Relaxed crystal structures

BiSbTe3 (P2/m), relaxed in optB86b-vdW:
{"group": "P2/m", "cell": {"a": 7.559, "b": 4.362, "c": 10.526, "beta": 103.71}, "sites": [["Bi", "2m", 0.3973, 0, 0.1988], ["Sb", "2n", 0.1011, 0.5, 0.8053], ["Te", "1a", 0, 0, 0], ["Te", "1e", 0.5, 0.5, 0], ["Te", "2m", 0.2056, 0, 0.6382], ["Te", "2n", 0.279, 0.5, 0.3686]]}

LiBa4SbTe3 (P3m1), relaxed in optB86b-vdW:
{"group": "P3m1", "cell": {"a": 4.884, "c": 16.91}, "sites": [["Li", "1b", "1/3", "2/3", 0], ["Sb", "1c", "2/3", "1/3", -0.0033], ["Ba", "1a", 0, 0, 0.1323], ["Te", "1b", "1/3", "2/3", 0.2513], ["Ba", "1c", "2/3", "1/3", 0.3727], ["Te", "1a", 0, 0, 0.4928], ["Ba", "1b", "1/3", "2/3", 0.614], ["Te", "1c", "2/3", "1/3", 0.7343], ["Ba", "1a", 0, 0, 0.8579]]}

CsAl2SbTe2 (P-4m2), relaxed in optB86b-vdW:
{"group": "P-4m2", "cell": {"a": 4.324, "c": 10.945}, "sites": [["Sb", "1a", 0, 0, 0], ["Al", "2g", 0, 0.5, 0.1419], ["Te", "2f", 0.5, 0.5, 0.2863], ["Cs", "1d", 0, 0, 0.5]]}

RbAl2SbTe2 (P-4m2), relaxed in optB86b-vdW:
{"group": "P-4m2", "cell": {"a": 4.297, "c": 10.674}, "sites": [["Sb", "1a", 0, 0, 0], ["Al", "2g", 0, 0.5, 0.1464], ["Te", "2f", 0.5, 0.5, 0.2959], ["Rb", "1d", 0, 0, 0.5]]}

KMg4SbTe3 (P-3m1), relaxed in optB86b-vdW:
{"group": "P-3m1", "cell": {"a": 4.66, "c": 31.796}, "sites": [["K", "1a", 0, 0, 0], ["K", "1b", 0, 0, 0.5], ["Te", "2d", "1/3", "2/3", 0.0722], ["Mg", "2d", "2/3", "1/3", 0.1055], ["Sb", "2d", "2/3", "1/3", 0.1919], ["Mg", "2d", "1/3", "2/3", 0.179], ["Mg", "2d", "2/3", "1/3", 0.2802], ["Te", "2d", "1/3", "2/3", 0.3078], ["Mg", "2d", "1/3", "2/3", 0.3956], ["Te", "2d", "2/3", "1/3", 0.4269]]}

CsMg4SbTe3 (P-3m1), relaxed in optB86b-vdW:
{"group": "P-3m1", "cell": {"a": 4.67, "c": 33.365}, "sites": [["Cs", "1a", 0, 0, 0], ["Cs", "1b", 0, 0, 0.5], ["Te", "2d", "1/3", "2/3", 0.0807], ["Mg", "2d", "2/3", "1/3", 0.1122], ["Sb", "2d", "2/3", "1/3", 0.1946], ["Mg", "2d", "1/3", "2/3", 0.1821], ["Mg", "2d", "2/3", "1/3", 0.2788], ["Te", "2d", "1/3", "2/3", 0.305], ["Mg", "2d", "1/3", "2/3", 0.3888], ["Te", "2d", "2/3", "1/3", 0.4184]]}

CsLiAl4Sb2Te4 (I-4m2), relaxed in optB86b-vdW:
{"group": "I-4m2", "cell": {"a": 4.322, "c": 40.998}, "sites": [["Li", "2a", 0, 0, 0], ["Te", "4f", 0, 0.5, 0.0402], ["Al", "4e", 0, 0, 0.5785], ["Sb", "4f", 0, 0.5, 0.6164], ["Al", "4e", 0, 0, 0.1543], ["Te", "4f", 0, 0.5, 0.1929], ["Cs", "2d", 0, 0.5, 0.75]]}

CsLiAl4Sb2Te4 (I-4m2), relaxed in r2SCAN+rVV10:
{"group": "I-4m2", "cell": {"a": 4.311, "c": 40.941}, "sites": [["Li", "2a", 0, 0, 0], ["Te", "4f", 0, 0.5, 0.0405], ["Al", "4e", 0, 0, 0.5784], ["Sb", "4f", 0, 0.5, 0.616], ["Al", "4e", 0, 0, 0.1537], ["Te", "4f", 0, 0.5, 0.1918], ["Cs", "2d", 0, 0.5, 0.75]]}

CsLiAl3SbTe4 (Pmm2), relaxed in optB86b-vdW:
{"group": "Pmm2", "cell": {"a": 4.302, "b": 4.302, "c": 17.464}, "sites": [["Cs", "1c", 0.5, 0, 0], ["Te", "1b", 0, 0.5, 0.1348], ["Al", "1a", 0, 0, 0.2256], ["Sb", "1c", 0.5, 0, 0.315], ["Al", "1d", 0.5, 0.5, 0.4044], ["Te", "1b", 0, 0.5, 0.4947], ["Li", "1a", 0, 0, 0.5898], ["Te", "1c", 0.5, 0, 0.6848], ["Al", "1d", 0.5, 0.5, 0.7747], ["Te", "1b", 0, 0.5, 0.8652]]}

CsNaMg8Sb2Te6 (P-3m1), relaxed in optB86b-vdW:
{"group": "P-3m1", "cell": {"a": 4.657, "c": 31.912}, "sites": [["Cs", "1a", 0, 0, 0], ["Na", "1b", 0, 0, 0.5], ["Te", "2d", "1/3", "2/3", 0.0845], ["Mg", "2d", "2/3", "1/3", 0.1176], ["Sb", "2d", "2/3", "1/3", 0.2037], ["Mg", "2d", "1/3", "2/3", 0.191], ["Mg", "2d", "2/3", "1/3", 0.2917], ["Te", "2d", "1/3", "2/3", 0.3192], ["Mg", "2d", "1/3", "2/3", 0.4067], ["Te", "2d", "2/3", "1/3", 0.4383]]}

CsMg4SbTe3 (P21), relaxed in optB86b-vdW:
{"group": "P2_1", "cell": {"a": 6.606, "b": 6.621, "c": 14.552, "beta": 103.04}, "sites": [["Cs", "2a", 0.2495, 0.25, 0.501], ["Mg", "2a", 0.7596, -0.0005, -0.0103], ["Sb", "2a", 0.0459, 0.2387, 0.1125], ["Te", "2a", 0.5676, 0.7593, 0.1131], ["Mg", "2a", 0.8788, 0.0074, 0.2393], ["Mg", "2a", 0.3587, 0.0059, 0.2238], ["Mg", "2a", 0.8701, 0.4958, 0.2242], ["Te", "2a", 0.1734, 0.7473, 0.342], ["Te", "2a", 0.6686, 0.2508, 0.3415]]}

CsLiAl4Sb2Te4 (P1), relaxed in optB86b-vdW:
{"group": "P1", "cell": {"a": 8.679, "b": 8.678, "c": 20.522, "alpha": 83.93, "beta": 83.93, "gamma": 90}, "sites": [["Cs", "1a", 0.25, 0, 0], ["Cs", "1a", 0.7509, -0.0005, 0.0015], ["Cs", "1a", 0.2503, 0.499, -0.0009], ["Cs", "1a", 0.7512, 0.4986, 0.0006], ["Te", "1a", 0.9745, 0.2228, 0.1155], ["Te", "1a", 0.4692, 0.2228, 0.1153], ["Te", "1a", 0.9746, 0.7184, 0.1153], ["Te", "1a", 0.4691, 0.7184, 0.1152], ["Al", "1a", 0.951, 0.9514, 0.1914], ["Al", "1a", 0.4545, 0.9514, 0.1913], ["Al", "1a", 0.9508, 0.451, 0.1944], ["Al", "1a", 0.4533, 0.451, 0.1943], ["Sb", "1a", 0.1835, 0.932, 0.2689], ["Sb", "1a", 0.1823, 0.4309, 0.2738], ["Te", "1a", 0.6842, 0.9331, 0.2655], ["Te", "1a", 0.6832, 0.4322, 0.2696], ["Al", "1a", 0.1635, 0.156, 0.3489], ["Al", "1a", 0.1634, 0.668, 0.349], ["Li", "1a", 0.6647, 0.1573, 0.3441], ["Li", "1a", 0.6647, 0.6696, 0.3441], ["Te", "1a", 0.8953, 0.1432, 0.4237], ["Te", "1a", 0.3942, 0.1432, 0.4237], ["Te", "1a", 0.8953, 0.6435, 0.4237], ["Te", "1a", 0.3942, 0.6435, 0.4237], ["Al", "1a", 0.8828, 0.8748, 0.4982], ["Al", "1a", 0.3698, 0.8748, 0.4982], ["Li", "1a", 0.8819, 0.3733, 0.5036], ["Li", "1a", 0.3684, 0.3734, 0.5036], ["Sb", "1a", 0.1062, 0.8548, 0.5786], ["Sb", "1a", 0.6076, 0.8563, 0.5731], ["Te", "1a", 0.1054, 0.3539, 0.5827], ["Te", "1a", 0.6065, 0.3552, 0.578], ["Al", "1a", 0.0866, 0.0863, 0.6569], ["Al", "1a", 0.5875, 0.0866, 0.6532], ["Al", "1a", 0.0866, 0.5843, 0.657], ["Al", "1a", 0.5874, 0.586, 0.6533], ["Sb", "1a", 0.8155, 0.0651, 0.7315], ["Sb", "1a", 0.3203, 0.0651, 0.7316], ["Sb", "1a", 0.8155, 0.5681, 0.7316], ["Sb", "1a", 0.3202, 0.5681, 0.7317], ["Al", "1a", 0.7972, 0.7975, 0.8085], ["Al", "1a", 0.3002, 0.7975, 0.8086], ["Al", "1a", 0.7975, 0.2976, 0.8071], ["Al", "1a", 0.3005, 0.2976, 0.8072], ["Te", "1a", 0.0293, 0.7785, 0.8853], ["Te", "1a", 0.5293, 0.7781, 0.8868], ["Te", "1a", 0.0296, 0.2782, 0.884], ["Te", "1a", 0.5296, 0.2777, 0.8855]]}

CsLiAl4Sb2Te4 (C2), relaxed in optB86b-vdW:
{"group": "C2", "cell": {"a": 6.268, "b": 40.338, "c": 6.128, "beta": 90.27}, "sites": [["Cs", "4c", 0.2485, 0, 0.7492], ["Te", "4c", 0.2505, 0.0577, 0.2492], ["Al", "2a", 0, 0.0965, 0], ["Al", "2b", 0, 0.5964, 0.5], ["Sb", "4c", 0.2499, 0.1343, 0.7496], ["Al", "2a", 0, 0.6726, 0], ["Al", "2b", 0, 0.1728, 0.5], ["Sb", "4c", 0.2499, 0.2108, 0.2492], ["Al", "2a", 0, 0.2491, 0], ["Al", "2b", 0, 0.7487, 0.5], ["Te", "4c", 0.2507, 0.2872, 0.7489], ["Li", "2a", 0, 0.827, 0], ["Li", "2b", 0, 0.3272, 0.5], ["Te", "4c", 0.2605, 0.3704, 0.2529], ["Al", "2a", 0, 0.404, 0], ["Al", "2a", 0, 0.9078, 0], ["Te", "4c", 0.2424, 0.4423, 0.7533]]}

CsLiAl4Sb2Te4 (Imm2), relaxed in optB86b-vdW:
{"group": "Imm2", "cell": {"a": 4.323, "b": 4.323, "c": 40.963}, "sites": [["Cs", "2b", 0, 0.5, 0.5], ["Te", "2b", 0, 0.5, 0.0572], ["Al", "2a", 0, 0, 0.0957], ["Sb", "2b", 0, 0.5, 0.6336], ["Al", "2a", 0, 0, 0.6716], ["Sb", "2b", 0, 0.5, 0.2097], ["Al", "2a", 0, 0, 0.2476], ["Te", "2b", 0, 0.5, 0.7859], ["Li", "2a", 0, 0, 0.8261], ["Te", "2b", 0, 0.5, 0.3663], ["Al", "2a", 0, 0, 0.4044], ["Te", "2b", 0, 0.5, 0.9428]]}
